Relaxed point defects in AgMg2GaTe4 (I-42m)

Each is one defect in a periodic cell, named by the atoms that it adds and removes. Nearby atoms may have rearranged, and its site needn't be the most stable one. Unless it was free, the lattice is the bulk crystal's, which may come from another functional.

Tl in place of one Ga atom (Ag16Ga15Mg32Te64Tl, charge -1, atomic moments summing to 0.6 μB), relaxed in r2SCAN+rVV10:
128
Lattice="0 -12.8064 -12.3984 -12.8064 0 -12.3984 12.8064 0 -12.3984" pbc="T T T"
Te 1.752 -11.045 -32.683
Tl 0.002 -12.794 -31.027
Ag 3.239 -9.56 -30.893
Te 4.883 -11.294 -29.464
Te 1.507 -7.915 -29.462
Te -1.708 -11.076 -29.299
Mg -3.233 -12.757 -27.829
Mg -0.034 -9.555 -27.817
Te 1.685 -11.119 -26.285
Te 8.086 -11.117 -26.313
Te 4.736 -8.064 -26.287
Te 1.681 -4.714 -26.316
Te -4.777 -11.099 -26.244
Te -1.697 -8.016 -26.235
Ag 0.007 -12.791 -24.769
Ag 6.4 -12.743 -24.781
Ga -3.225 -9.575 -24.782
Ga 3.206 -9.592 -24.793
Ag -6.404 -6.394 -24.783
Ag 0.057 -6.394 -24.781
Te -8.025 -11.099 -23.369
Te -1.695 -4.769 -23.365
Te -1.683 -11.112 -23.297
Te 4.725 -11.111 -23.277
Te 11.132 -11.117 -23.302
Te -4.746 -8.058 -23.27
Te 1.686 -8.073 -23.278
Te 8.084 -8.068 -23.308
Te 4.719 -4.708 -23.308
Te 1.673 -1.658 -23.302
Mg -9.563 -12.746 -21.766
Mg -0.051 -3.225 -21.768
Mg -3.202 -12.786 -21.694
Mg -6.42 -9.598 -21.687
Mg -0.012 -9.592 -21.693
Mg 6.417 -9.59 -21.69
Mg -9.603 -6.415 -21.688
Mg -3.204 -6.378 -21.694
Mg 3.204 -6.381 -21.691
Mg 9.606 -6.402 -21.691
Mg -6.391 -3.191 -21.694
Te -1.751 -1.733 -20.287
Te -4.874 -11.265 -20.091
Te 1.528 -11.268 -20.102
Te 7.951 -11.274 -20.122
Te -7.935 -7.929 -20.08
Te -1.536 -7.915 -20.093
Te 4.879 -7.917 -20.104
Te 11.306 -7.922 -20.128
Te -4.882 -4.87 -20.092
Te 1.512 -4.851 -20.129
Te 7.933 -4.864 -20.106
Te 4.876 -1.497 -20.128
Ga -6.408 -12.8 -18.601
Ga 0 -12.795 -18.605
Ga 6.422 -12.787 -18.612
Ag -3.206 -9.589 -18.571
Ag 3.201 -9.586 -18.586
Ag 9.595 -9.553 -18.628
Ga -6.407 -6.395 -18.619
Ga -0.003 -6.369 -18.61
Ga 6.402 -6.386 -18.6
Ag -9.597 -3.187 -18.567
Ag 3.228 -3.205 -18.642
Ag -3.258 -3.229 -18.525
Te -1.523 -11.272 -17.101
Te 4.887 -11.261 -17.114
Te -4.883 -7.913 -17.095
Te 1.526 -7.907 -17.114
Te 7.926 -7.907 -17.12
Te -7.923 -4.872 -17.094
Te -1.511 -4.858 -17.076
Te 4.879 -4.864 -17.123
Te 11.278 -4.87 -17.106
Te -4.88 -1.49 -17.07
Te 7.932 -1.522 -17.106
Te 1.72 -1.7 -16.902
Mg 3.21 -12.782 -15.509
Mg -6.405 -9.592 -15.501
Mg 0.014 -9.59 -15.509
Mg 6.422 -9.588 -15.513
Mg -9.597 -6.398 -15.5
Mg -3.203 -6.384 -15.506
Mg 3.206 -6.376 -15.516
Mg 9.605 -6.408 -15.509
Mg -6.395 -3.196 -15.502
Mg 6.393 -3.198 -15.511
Mg 0.043 -3.228 -15.432
Mg 3.246 -0.032 -15.42
Te 1.683 -11.115 -13.911
Te -1.679 -8.071 -13.919
Te 4.747 -8.05 -13.935
Te -4.721 -4.715 -13.89
Te 8.064 -4.737 -13.928
Te -8.083 -1.671 -13.919
Te -1.667 -1.662 -13.888
Te 11.133 -1.668 -13.906
Te 1.699 -4.769 -13.843
Te 4.785 -1.693 -13.838
Ag 0 -12.789 -12.391
Ga -3.192 -9.598 -12.408
Ga 3.226 -9.573 -12.43
Ag -6.401 -6.383 -12.375
Ag -0.056 -6.386 -12.387
Ga -9.618 -3.178 -12.409
Ga -3.19 -3.182 -12.395
Ga 3.223 -3.215 -12.383
Ga 9.589 -3.211 -12.429
Ag -6.4 -0.042 -12.39
Te 1.698 -8.014 -10.973
Te 8.028 -1.69 -10.97
Te -1.682 -4.711 -10.878
Te 4.741 -4.735 -10.871
Te -4.722 -1.673 -10.883
Te 1.686 -1.674 -10.896
Mg 0.055 -9.554 -9.371
Mg 9.563 -0.034 -9.373
Mg -6.41 -3.194 -9.297
Mg 0.019 -3.197 -9.293
Mg 3.204 -0.001 -9.294
Te 1.541 -4.867 -7.69
Te -1.522 -1.518 -7.708
Te 4.88 -1.52 -7.696
Ga 0.004 -6.401 -6.203
Ag -3.198 -3.193 -6.19
Te 1.524 -1.51 -4.699
Mg -0.008 -3.192 -3.107
Mg -3.199 0 -3.105

Zn in place of one Ga atom (Ag6Ga5Mg12Te24Zn, charge +1), loosely relaxed in r2SCAN+rVV10:
48
Lattice="3.2016 -9.6048 -6.1992 3.2016 9.6048 -6.1992 9.6048 -3.2016 6.1992" pbc="T T T"
Mg 6.521 -3.188 -9.339
Te 5.409 -0.985 -7.893
Te 7.444 1.056 -7.923
Te 11.213 -1.574 -7.812
Te 4.86 4.831 -7.771
Te 7.918 -4.805 -7.604
Ga 6.378 -6.401 -6.215
Ag 9.685 -3.2 -6.172
Ag 3.218 3.308 -6.13
Zn 6.427 0.044 -5.535
Te 14.273 -1.515 -4.883
Te 4.876 7.867 -4.87
Te 7.888 -7.913 -4.693
Te 11.354 -4.845 -4.663
Te 11.249 1.436 -4.726
Te 7.85 4.805 -4.726
Te 4.917 -4.881 -4.639
Te 8.077 -1.595 -4.553
Te 4.782 1.658 -4.514
Mg 6.367 -9.701 -3.251
Mg 3.088 -6.422 -3.244
Mg 9.612 -6.376 -3.174
Mg 12.817 -3.07 -3.148
Mg 6.449 -3.18 -3.047
Mg 3.192 0.026 -3.006
Mg 9.638 -0.011 -2.966
Mg 6.378 3.234 -2.956
Te 11.076 -8.108 -1.606
Te 11.115 4.691 -1.581
Te 8.151 -4.724 -1.524
Te 4.762 -1.672 -1.491
Te 1.621 1.697 -1.473
Te 11.233 -1.642 -1.408
Te 8.085 1.687 -1.426
Ga 9.516 -9.625 -0.149
Ga 3.224 -3.262 -0.112
Ag 12.756 6.354 -0.088
Ga 9.65 -3.188 -0.011
Ag 6.398 0.011 0.044
Ga 9.641 3.226 0.015
Ag 6.712 -6.117 0.317
Ag 12.444 -6.798 0.353
Te 11.17 -4.696 1.518
Te 8.088 -1.706 1.481
Te 11.141 1.742 1.574
Mg 9.598 -6.437 3.022
Mg 6.377 -3.251 3.017
Mg 9.613 -0.022 3.057

Zn in place of one Ga atom (Ag16Ga15Mg32Te64Zn, charge -1), relaxed in r2SCAN+rVV10:
128
Lattice="0 -12.8064 -12.3984 -12.8064 0 -12.3984 12.8064 0 -12.3984" pbc="T T T"
Ag 0 -12.804 -37.174
Te 1.532 -11.273 -32.502
Ga -6.381 -12.802 -30.996
Zn 0.006 -12.803 -30.997
Ga 6.383 -12.805 -30.998
Ag -3.174 -9.62 -30.959
Ag 3.185 -9.616 -31.012
Ga 0.002 -6.423 -30.994
Te -1.522 -11.283 -29.486
Te 4.872 -11.276 -29.493
Te 1.529 -7.937 -29.487
Mg -9.597 -12.802 -27.895
Mg -3.184 -12.767 -27.916
Mg -6.392 -9.603 -27.903
Mg -0.037 -9.631 -27.91
Mg 6.399 -9.613 -27.897
Mg -3.198 -6.415 -27.901
Mg 3.197 -6.411 -27.896
Mg -0.001 -3.207 -27.892
Te -4.738 -11.136 -26.283
Te 1.686 -11.132 -26.307
Te 8.082 -11.129 -26.292
Te -1.667 -8.069 -26.282
Te 4.734 -8.077 -26.295
Te 1.682 -4.727 -26.292
Ag 6.405 -12.798 -24.787
Ga -3.207 -9.599 -24.8
Ga 3.198 -9.613 -24.809
Ga 9.613 -9.611 -24.784
Ag -6.404 -6.403 -24.791
Ag 0.009 -6.402 -24.789
Ag 6.403 -6.401 -24.79
Ga -3.205 -3.208 -24.793
Ga 3.194 -3.192 -24.782
Te -8.068 -11.133 -23.315
Te -1.674 -11.133 -23.308
Te 4.729 -11.129 -23.299
Te 11.13 -11.128 -23.29
Te -4.73 -8.075 -23.292
Te 1.68 -8.082 -23.304
Te 8.076 -8.074 -23.301
Te -1.67 -4.74 -23.31
Te 4.729 -4.732 -23.301
Te 1.678 -1.674 -23.288
Mg -9.625 -12.761 -21.68
Mg -3.205 -12.804 -21.704
Mg -12.763 -9.625 -21.681
Mg -6.411 -9.603 -21.697
Mg -0.002 -9.601 -21.705
Mg 6.416 -9.613 -21.696
Mg -9.605 -6.414 -21.694
Mg -3.199 -6.397 -21.696
Mg 3.199 -6.402 -21.699
Mg -6.397 -3.202 -21.698
Mg -0.037 -3.181 -21.679
Mg -3.177 -0.043 -21.679
Te -4.879 -11.28 -20.096
Te 1.529 -11.279 -20.101
Te 7.942 -11.278 -20.103
Te -7.927 -7.93 -20.084
Te -1.524 -7.929 -20.093
Te 4.884 -7.93 -20.106
Te 11.281 -7.935 -20.104
Te -4.878 -4.878 -20.091
Te 1.532 -4.873 -20.108
Te 7.928 -4.879 -20.107
Te -1.522 -1.528 -20.105
Te 4.872 -1.528 -20.106
Ag -3.206 -9.601 -18.59
Ag 3.204 -9.598 -18.594
Ga -6.402 -6.402 -18.599
Ga 0 -6.381 -18.598
Ga 6.404 -6.402 -18.595
Ag -9.6 -3.204 -18.589
Ag -3.191 -3.179 -18.629
Ag 3.179 -3.179 -18.568
Ag 9.601 -3.206 -18.593
Te -1.528 -11.277 -17.098
Te 4.88 -11.276 -17.106
Te -4.879 -7.929 -17.092
Te 1.523 -7.927 -17.104
Te 7.933 -7.932 -17.114
Te -7.928 -4.879 -17.091
Te -1.534 -4.869 -17.1
Te 4.874 -4.873 -17.116
Te 11.281 -4.878 -17.104
Te -4.873 -1.532 -17.095
Te 1.525 -1.525 -17.086
Te 7.926 -1.528 -17.106
Mg 0.003 -9.6 -15.494
Mg -3.195 -6.396 -15.502
Mg 3.203 -6.393 -15.507
Mg -6.397 -3.196 -15.5
Mg 0.036 -3.183 -15.52
Mg 6.399 -3.208 -15.504
Mg 3.192 -0.047 -15.515
Mg 9.6 -0.004 -15.496
Te 1.678 -11.13 -13.893
Te -1.678 -8.079 -13.896
Te 4.731 -8.074 -13.912
Te -4.729 -4.73 -13.897
Te 1.671 -4.739 -13.889
Te 8.082 -4.734 -13.906
Te -8.08 -1.678 -13.896
Te -1.679 -1.677 -13.911
Te 4.746 -1.677 -13.883
Te 11.132 -1.675 -13.893
Ga 3.208 -9.596 -12.399
Ag -0.008 -6.401 -12.394
Ga -3.195 -3.193 -12.412
Ga 3.207 -3.21 -12.403
Ag -6.404 -0.007 -12.392
Ag 0.001 0 -12.411
Te 1.671 -8.066 -10.917
Te -1.679 -4.727 -10.905
Te 4.728 -4.735 -10.892
Te -4.728 -1.678 -10.904
Te 1.676 -1.675 -10.909
Te 8.07 -1.672 -10.911
Mg -3.194 -6.409 -9.299
Mg -6.41 -3.196 -9.3
Mg 0.004 -3.207 -9.305
Mg 3.208 -0.004 -9.305
Te 1.528 -4.879 -7.694
Te -1.525 -1.528 -7.701
Te 4.883 -1.524 -7.694
Ga 0.001 0.001 -6.199
Te 1.529 -1.528 -4.699

Zn in place of one Ga atom (Ag16Ga15Mg32Te64Zn, atomic moments summing to 0.7 μB), relaxed in r2SCAN+rVV10:
128
Lattice="0 -12.8064 -12.3984 -12.8064 0 -12.3984 12.8064 0 -12.3984" pbc="T T T"
Ag 0.001 -12.802 -37.183
Te 1.518 -11.287 -32.517
Ga -6.393 -12.801 -30.997
Ag -3.185 -9.613 -30.952
Ag 3.183 -9.622 -31.006
Ga -0.001 -6.408 -30.996
Zn 0.002 -12.797 -30.949
Te -1.535 -11.266 -29.486
Te 4.863 -11.283 -29.5
Te 1.524 -7.942 -29.5
Mg -3.184 -12.761 -27.899
Mg -0.035 -9.623 -27.897
Mg 6.398 -9.61 -27.894
Mg -3.198 -6.411 -27.901
Mg 3.199 -6.409 -27.894
Te -4.739 -11.125 -26.279
Te 1.685 -11.126 -26.305
Te 8.08 -11.13 -26.297
Te -1.674 -8.067 -26.28
Te 4.735 -8.074 -26.292
Te 1.677 -4.728 -26.297
Ag 0.004 -12.8 -24.804
Ag 6.398 -12.793 -24.785
Ga -3.205 -9.598 -24.787
Ga 3.2 -9.609 -24.798
Ga 9.611 -9.608 -24.786
Ag -6.403 -6.402 -24.793
Ag 0.013 -6.407 -24.784
Ag 6.405 -6.399 -24.778
Ga 3.198 -3.193 -24.788
Te -8.065 -11.127 -23.321
Te -1.671 -11.133 -23.302
Te 4.73 -11.126 -23.294
Te 11.134 -11.132 -23.294
Te -4.734 -8.068 -23.293
Te 1.681 -8.078 -23.296
Te 8.079 -8.075 -23.299
Te -1.672 -4.737 -23.318
Te 4.73 -4.727 -23.301
Te 1.676 -1.668 -23.296
Mg -9.605 -12.775 -21.691
Mg -3.201 -12.804 -21.699
Mg -12.778 -9.608 -21.691
Mg -6.403 -9.61 -21.699
Mg 0 -9.603 -21.7
Mg 6.412 -9.608 -21.69
Mg -3.192 -6.4 -21.699
Mg 3.2 -6.397 -21.692
Mg 9.611 -6.407 -21.691
Mg -0.023 -3.192 -21.691
Mg 6.399 -3.197 -21.692
Mg -3.196 -0.026 -21.689
Te -4.874 -11.279 -20.097
Te 1.531 -11.275 -20.1
Te 7.938 -11.274 -20.098
Te -7.93 -7.932 -20.093
Te -1.524 -7.93 -20.097
Te 4.881 -7.926 -20.107
Te 11.279 -7.933 -20.098
Te -4.873 -4.873 -20.096
Te 1.53 -4.871 -20.102
Te 7.93 -4.877 -20.107
Te -1.51 -1.51 -20.117
Te 4.874 -1.528 -20.1
Ga 0 -12.804 -18.603
Ag -3.2 -9.605 -18.59
Ag 3.206 -9.595 -18.593
Ga -6.401 -6.401 -18.579
Ga 0.002 -6.392 -18.6
Ga 6.404 -6.4 -18.595
Ag -3.182 -3.176 -18.618
Ag 3.187 -3.185 -18.561
Ag 9.6 -3.204 -18.593
Ga 6.397 -0.001 -18.599
Te -1.526 -11.278 -17.103
Te 4.878 -11.273 -17.105
Te -4.87 -7.934 -17.095
Te 1.529 -7.927 -17.105
Te 7.931 -7.928 -17.111
Te -7.933 -4.869 -17.096
Te -1.524 -4.858 -17.105
Te 4.875 -4.872 -17.115
Te 11.277 -4.874 -17.104
Te -4.859 -1.521 -17.103
Te 1.537 -1.535 -17.092
Te 7.93 -1.529 -17.104
Mg 3.207 -12.802 -15.502
Mg 0.002 -9.601 -15.501
Mg 6.413 -9.602 -15.503
Mg -3.195 -6.393 -15.496
Mg 3.202 -6.391 -15.506
Mg -6.393 -3.194 -15.496
Mg 0.038 -3.179 -15.504
Mg 6.397 -3.204 -15.504
Mg 3.187 -0.044 -15.501
Te 1.678 -11.129 -13.905
Te -1.675 -8.075 -13.901
Te 4.733 -8.068 -13.916
Te -4.728 -4.727 -13.892
Te 1.676 -4.736 -13.884
Te 8.076 -4.734 -13.912
Te -8.075 -1.674 -13.901
Te -1.676 -1.673 -13.907
Te 4.742 -1.679 -13.881
Te 11.133 -1.673 -13.903
Ga 3.209 -9.594 -12.409
Ag -0.012 -6.395 -12.389
Ga -3.193 -3.19 -12.401
Ga 3.205 -3.205 -12.39
Ga 9.6 -3.205 -12.407
Ag -6.398 -0.01 -12.386
Te 1.674 -8.062 -10.923
Te -1.678 -4.726 -10.899
Te 4.734 -4.736 -10.896
Te -4.728 -1.677 -10.897
Te 1.672 -1.669 -10.905
Te 8.067 -1.671 -10.92
Mg 3.195 -6.405 -9.298
Mg 0.004 -3.202 -9.301
Mg 6.404 -3.194 -9.302
Mg 3.203 -0.001 -9.301
Te 1.529 -4.873 -7.696
Te -1.527 -1.528 -7.702
Te 4.88 -1.522 -7.7
Ag 3.203 -3.194 -6.191
Te 1.527 -1.524 -4.704
Mg 0 -3.203 -3.102
Mg -3.204 -0.001 -3.103

Cu in place of one Ga atom (Ag6CuGa5Mg12Te24, charge -2), relaxed in r2SCAN+rVV10:
48
Lattice="3.2016 -9.6048 -6.1992 3.2016 9.6048 -6.1992 9.6048 -3.2016 6.1992" pbc="T T T"
Ag 6.386 -0.01 -12.352
Mg 6.325 -3.165 -9.26
Te 7.923 -4.85 -7.7
Te 4.922 -1.485 -7.684
Te 11.256 -1.535 -7.716
Te 7.897 1.486 -7.683
Te 4.885 4.861 -7.708
Ag 9.559 3.158 -6.261
Ga 6.39 -6.363 -6.202
Cu 6.412 -0.002 -6.195
Ga 12.781 -0.023 -6.191
Ag 9.548 -3.153 -6.134
Ag 3.274 3.164 -6.122
Te 7.943 -7.927 -4.738
Te 11.267 -4.878 -4.728
Te 4.864 -4.84 -4.706
Te 7.896 -1.489 -4.704
Te 14.315 -1.519 -4.664
Te 4.916 1.477 -4.702
Te 11.26 1.513 -4.687
Te 7.922 4.857 -4.685
Te 4.889 7.915 -4.669
Mg 6.367 -9.521 -3.071
Mg 3.288 -6.441 -3.066
Mg 9.599 -6.396 -3.111
Mg 12.844 -3.292 -3.062
Mg 6.485 -3.174 -3.138
Mg 9.59 -0.111 -3.127
Mg 3.238 0.077 -3.124
Mg 6.312 3.16 -3.129
Mg 12.813 3.184 -3.105
Mg 9.593 6.399 -3.105
Te 8.092 1.667 -1.555
Te 11.109 -8.09 -1.499
Te 8.087 -4.746 -1.471
Te 4.722 -1.694 -1.529
Te 11.187 -1.681 -1.481
Te 1.645 1.673 -1.473
Te 11.13 4.718 -1.499
Ag 12.832 -6.354 -0.102
Ag 6.412 -0.005 -0.056
Ga 3.205 -3.204 0.002
Ga 9.645 -3.208 -0.008
Ga 9.579 3.174 -0.006
Te 11.152 -4.734 1.52
Te 8.083 -1.68 1.491
Te 11.135 1.661 1.476
Mg 9.607 0.009 3.099

Cu in place of one Ga atom (Ag6CuGa5Mg12Te24, atomic moments summing to 1.4 μB), relaxed in r2SCAN+rVV10:
48
Lattice="3.2016 -9.6048 -6.1992 3.2016 9.6048 -6.1992 9.6048 -3.2016 6.1992" pbc="T T T"
Ag 6.406 0.009 -12.38
Mg 6.354 -3.205 -9.281
Mg 9.561 0.034 -9.257
Mg 6.426 3.168 -9.267
Te 7.93 -4.862 -7.686
Te 4.888 -1.536 -7.659
Te 11.252 -1.538 -7.689
Te 4.881 4.866 -7.687
Te 7.921 1.533 -7.619
Cu 6.382 -0.024 -6.272
Ga 6.407 -6.415 -6.212
Ga 12.79 -0.029 -6.18
Ag 9.559 -3.158 -6.149
Ag 3.259 3.167 -6.146
Te 7.921 -7.952 -4.701
Te 4.868 -4.887 -4.715
Te 11.257 -4.889 -4.717
Te 14.324 -1.548 -4.667
Te 7.882 -1.445 -4.719
Te 4.969 1.49 -4.726
Te 11.284 1.537 -4.699
Te 7.943 4.889 -4.701
Te 4.863 7.929 -4.674
Mg 9.594 -6.421 -3.102
Mg 12.811 -3.274 -3.075
Mg 6.41 -3.177 -3.139
Mg 3.236 0.024 -3.145
Mg 9.613 -0.024 -3.116
Mg 6.394 3.208 -3.115
Mg 9.603 6.407 -3.093
Te 11.112 -8.113 -1.497
Te 8.079 -4.712 -1.514
Te 4.722 -1.673 -1.513
Te 11.169 -1.675 -1.487
Te 1.678 1.656 -1.514
Te 8.076 1.665 -1.52
Te 11.144 4.732 -1.501
Ag 6.415 -6.392 -0.038
Ag 12.804 -6.419 -0.045
Ga 3.2 -3.19 0.009
Ga 9.615 -3.192 -0.008
Ag 6.404 -0.002 -0.021
Ga 9.599 3.192 -0.03
Te 11.149 -4.733 1.48
Te 8.074 -1.677 1.495
Te 11.13 1.653 1.479
Mg 9.62 -6.405 3.098
Mg 9.604 -0.01 3.096

Cu in place of one Ga atom (Ag6CuGa5Mg12Te24, charge +2, atomic moments summing to 1.3 μB), relaxed in r2SCAN+rVV10:
48
Lattice="3.2016 -9.6048 -6.1992 3.2016 9.6048 -6.1992 9.6048 -3.2016 6.1992" pbc="T T T"
Mg 6.381 -3.221 -9.3
Mg 9.575 0.021 -9.268
Te 7.947 -4.84 -7.653
Te 11.25 -1.55 -7.679
Te 4.851 4.866 -7.706
Te 4.929 -1.502 -7.645
Te 7.882 1.511 -7.603
Ag 3.227 -9.592 -6.163
Ga 6.423 -6.431 -6.226
Ag 3.239 -3.186 -6.213
Cu 6.398 0.006 -6.208
Ag 9.589 -3.165 -6.124
Ag 3.257 3.192 -6.149
Te 7.922 -7.955 -4.687
Te 4.875 -4.897 -4.733
Te 11.284 -4.897 -4.702
Te 7.848 -1.488 -4.708
Te 14.334 -1.54 -4.686
Te 4.931 1.494 -4.711
Te 11.265 1.506 -4.733
Te 7.907 4.869 -4.741
Te 4.872 7.923 -4.674
Mg 3.213 -6.412 -3.097
Mg 9.602 -6.424 -3.109
Mg 6.378 -3.213 -3.113
Mg 12.816 -3.235 -3.089
Mg 3.212 0 -3.136
Mg 9.591 -0.025 -3.123
Mg 6.392 3.211 -3.103
Mg 9.595 6.379 -3.107
Te 11.155 -8.077 -1.492
Te 8.078 -4.735 -1.514
Te 4.737 -1.651 -1.497
Te 11.173 -1.653 -1.479
Te 1.675 1.645 -1.501
Te 8.062 1.658 -1.511
Te 11.16 4.746 -1.484
Ga 9.612 3.184 -0.055
Ga 9.618 -9.625 -0.025
Ag 6.416 -6.393 -0.014
Ga 3.182 -3.181 -0.039
Ga 9.596 -3.175 -0.027
Ag 6.407 0.007 0.008
Te 11.141 -4.725 1.454
Te 8.057 -1.686 1.501
Te 11.129 1.647 1.492
Mg 9.591 -6.39 3.058
Mg 9.601 -0.032 3.095

Cu in place of one Ga atom (Ag6CuGa5Mg12Te24, charge -4), relaxed in r2SCAN+rVV10:
48
Lattice="3.2016 -9.6048 -6.1992 3.2016 9.6048 -6.1992 9.6048 -3.2016 6.1992" pbc="T T T"
Mg 6.395 -3.195 -9.323
Mg 6.418 3.261 -9.185
Te 7.925 -4.837 -7.775
Te 5.007 -1.413 -7.819
Te 7.939 1.519 -7.735
Te 11.253 -1.587 -7.57
Te 4.797 4.832 -7.513
Cu 6.461 0.022 -6.245
Ga 12.824 -0.011 -6.153
Ag 9.47 -3.231 -6.116
Ag 3.177 3.074 -6.001
Ga 6.37 -6.279 -5.839
Te 8.171 -8.202 -4.669
Te 11.249 -4.935 -4.731
Te 7.854 -1.507 -4.696
Te 4.933 1.412 -4.693
Te 11.281 1.53 -4.671
Te 7.975 4.873 -4.723
Te 4.896 7.985 -4.683
Te 4.475 -4.527 -4.558
Te 14.34 -1.519 -4.635
Mg 9.613 -0.157 -3.156
Mg 6.268 3.24 -3.197
Mg 9.596 -6.511 -3.108
Mg 12.798 -3.281 -3.101
Mg 6.377 -3.178 -3.122
Mg 3.174 0.056 -3.116
Mg 12.889 3.15 -3.062
Mg 6.474 -9.564 -3.033
Te 8.127 1.719 -1.69
Te 8.115 -4.74 -1.568
Te 11.151 -8.123 -1.481
Te 11.17 -1.709 -1.486
Te 4.712 -1.638 -1.492
Te 1.658 1.689 -1.523
Te 11.139 4.731 -1.532
Ag 12.86 -6.25 -0.372
Ag 6.547 0.013 -0.222
Ag 6.431 -6.423 -0.129
Ga 9.579 3.171 -0.053
Ga 3.216 -3.158 0.028
Ga 9.644 -3.268 0.112
Te 7.988 -1.648 1.45
Te 11.25 -4.881 1.493
Te 11.059 1.661 1.503
Mg 6.362 -3.146 3.113
Mg 9.57 -0.09 3.1
Ag 9.606 -3.155 6.156

Cu in place of one Ga atom (Ag6CuGa5Mg12Te24, charge -1, atomic moments summing to 0.7 μB), relaxed in r2SCAN+rVV10:
48
Lattice="3.2016 -9.6048 -6.1992 3.2016 9.6048 -6.1992 9.6048 -3.2016 6.1992" pbc="T T T"
Ag 6.391 -0.001 -12.356
Mg 6.342 -3.156 -9.293
Te 7.916 -4.844 -7.714
Te 4.892 -1.507 -7.693
Te 11.256 -1.524 -7.711
Te 7.935 1.487 -7.689
Te 4.903 4.837 -7.695
Cu 6.402 -0.005 -6.251
Ga 6.394 -6.373 -6.21
Ag 9.534 -3.136 -6.162
Ga 12.794 -0.011 -6.201
Ga 6.411 6.391 -6.189
Ag 3.292 3.138 -6.136
Te 7.952 -7.925 -4.751
Te 11.252 -4.873 -4.742
Te 4.866 -4.849 -4.715
Te 14.318 -1.517 -4.674
Te 7.876 -1.437 -4.69
Te 4.947 1.424 -4.672
Te 11.281 1.533 -4.7
Te 7.941 4.853 -4.694
Te 4.893 7.923 -4.687
Mg 6.39 -9.531 -3.106
Mg 3.286 -6.45 -3.082
Mg 9.594 -6.401 -3.116
Mg 12.834 -3.282 -3.097
Mg 6.438 -3.173 -3.131
Mg 9.632 -0.053 -3.111
Mg 3.205 0.032 -3.096
Mg 6.36 3.178 -3.114
Mg 12.828 3.179 -3.09
Mg 9.596 6.4 -3.1
Te 11.114 -8.084 -1.51
Te 8.086 -4.723 -1.502
Te 4.718 -1.694 -1.512
Te 11.19 -1.692 -1.484
Te 1.648 1.678 -1.485
Te 8.098 1.664 -1.538
Te 11.144 4.726 -1.5
Ag 6.387 -6.432 -0.062
Ag 12.817 -6.372 -0.081
Ag 6.418 -0.014 -0.052
Ga 9.634 -3.21 -0.003
Ga 9.598 3.187 -0.022
Te 11.145 -4.743 1.512
Te 8.08 -1.683 1.49
Te 11.147 1.65 1.472
Mg 9.601 0.005 3.092

Cu in place of one Ga atom (Ag6CuGa5Mg12Te24, charge +1, atomic moments summing to 2 μB), relaxed in r2SCAN+rVV10:
48
Lattice="3.2016 -9.6048 -6.1992 3.2016 9.6048 -6.1992 9.6048 -3.2016 6.1992" pbc="T T T"
Ag 6.416 0.001 -12.374
Mg 6.383 -3.206 -9.286
Mg 9.588 0.023 -9.272
Mg 6.414 3.195 -9.282
Te 7.939 -4.856 -7.669
Te 11.272 -1.536 -7.689
Te 4.857 4.873 -7.705
Te 4.936 -1.484 -7.647
Te 7.876 1.488 -7.631
Ga 6.414 -6.421 -6.208
Ag 3.234 -3.188 -6.224
Ag 9.604 -3.178 -6.155
Cu 6.409 0.004 -6.175
Ag 3.234 3.197 -6.161
Te 7.933 -7.949 -4.696
Te 4.873 -4.887 -4.721
Te 11.288 -4.883 -4.699
Te 7.885 -1.51 -4.719
Te 14.342 -1.538 -4.682
Te 4.91 1.499 -4.725
Te 11.265 1.505 -4.726
Te 7.908 4.86 -4.738
Te 4.876 7.928 -4.678
Mg 9.6 -6.41 -3.108
Mg 6.394 -3.202 -3.114
Mg 12.821 -3.225 -3.076
Mg 3.205 0.018 -3.127
Mg 9.594 -0.034 -3.117
Mg 6.377 3.197 -3.11
Mg 9.593 6.379 -3.11
Te 11.146 -8.078 -1.502
Te 8.07 -4.737 -1.509
Te 4.728 -1.659 -1.51
Te 11.153 -1.67 -1.481
Te 1.671 1.656 -1.496
Te 8.072 1.666 -1.519
Te 11.147 4.735 -1.499
Ga 9.625 -9.621 -0.004
Ag 6.402 -6.414 -0.019
Ga 3.184 -3.184 -0.023
Ga 9.594 -3.191 -0.009
Ag 6.409 0.002 -0.012
Ga 9.607 3.19 -0.035
Te 11.142 -4.729 1.466
Te 8.059 -1.684 1.498
Te 11.129 1.661 1.497
Mg 9.594 -6.399 3.069
Mg 9.604 -0.024 3.095

V in place of one Ga atom (Ag6Ga5Mg12Te24V, charge +2), loosely relaxed in r2SCAN+rVV10:
48
Lattice="3.2016 -9.6048 -6.1992 3.2016 9.6048 -6.1992 9.6048 -3.2016 6.1992" pbc="T T T"
Mg 6.437 -3.241 -9.325
Te 7.925 -4.884 -7.674
Te 11.279 -1.525 -7.676
Te 4.869 4.877 -7.674
Te 4.925 -1.51 -7.572
Te 7.871 1.506 -7.604
Ga 6.405 -6.446 -6.204
Ag 9.676 -3.27 -6.23
V 6.417 -0.002 -6.179
Te 7.938 -1.493 -4.793
Te 4.91 1.501 -4.797
Te 7.923 -7.94 -4.686
Te 4.898 -4.885 -4.719
Te 11.302 -4.908 -4.674
Te 14.365 -1.544 -4.693
Te 11.277 1.523 -4.734
Te 7.909 4.884 -4.73
Te 4.855 7.955 -4.694
Mg 6.434 -9.631 -3.109
Mg 9.602 -6.424 -3.098
Mg 3.17 -6.339 -3.134
Mg 6.369 -3.209 -3.089
Mg 12.8 -3.188 -3.12
Mg 3.155 -0.034 -3.089
Mg 9.678 0.025 -3.06
Mg 6.436 3.244 -3.074
Mg 12.795 3.193 -3.104
Mg 9.59 6.387 -3.099
Te 11.138 -8.097 -1.517
Te 8.074 -4.72 -1.543
Te 11.141 -1.715 -1.471
Te 4.736 -1.648 -1.503
Te 8.066 1.65 -1.509
Te 1.677 1.669 -1.522
Te 11.133 4.728 -1.506
Ga 9.634 -9.613 0.005
Ag 12.755 -6.467 0.043
Ag 6.442 -6.346 0.02
Ga 3.188 -3.166 -0.005
Ga 9.561 -3.211 0.018
Ag 6.397 0.006 0.013
Ag 12.744 0.049 -0.027
Ga 9.609 3.198 -0.031
Te 11.125 -4.739 1.475
Te 8.048 -1.685 1.499
Te 11.109 1.684 1.521
Mg 9.591 -0.029 3.085
Ag 9.61 -3.2 6.165
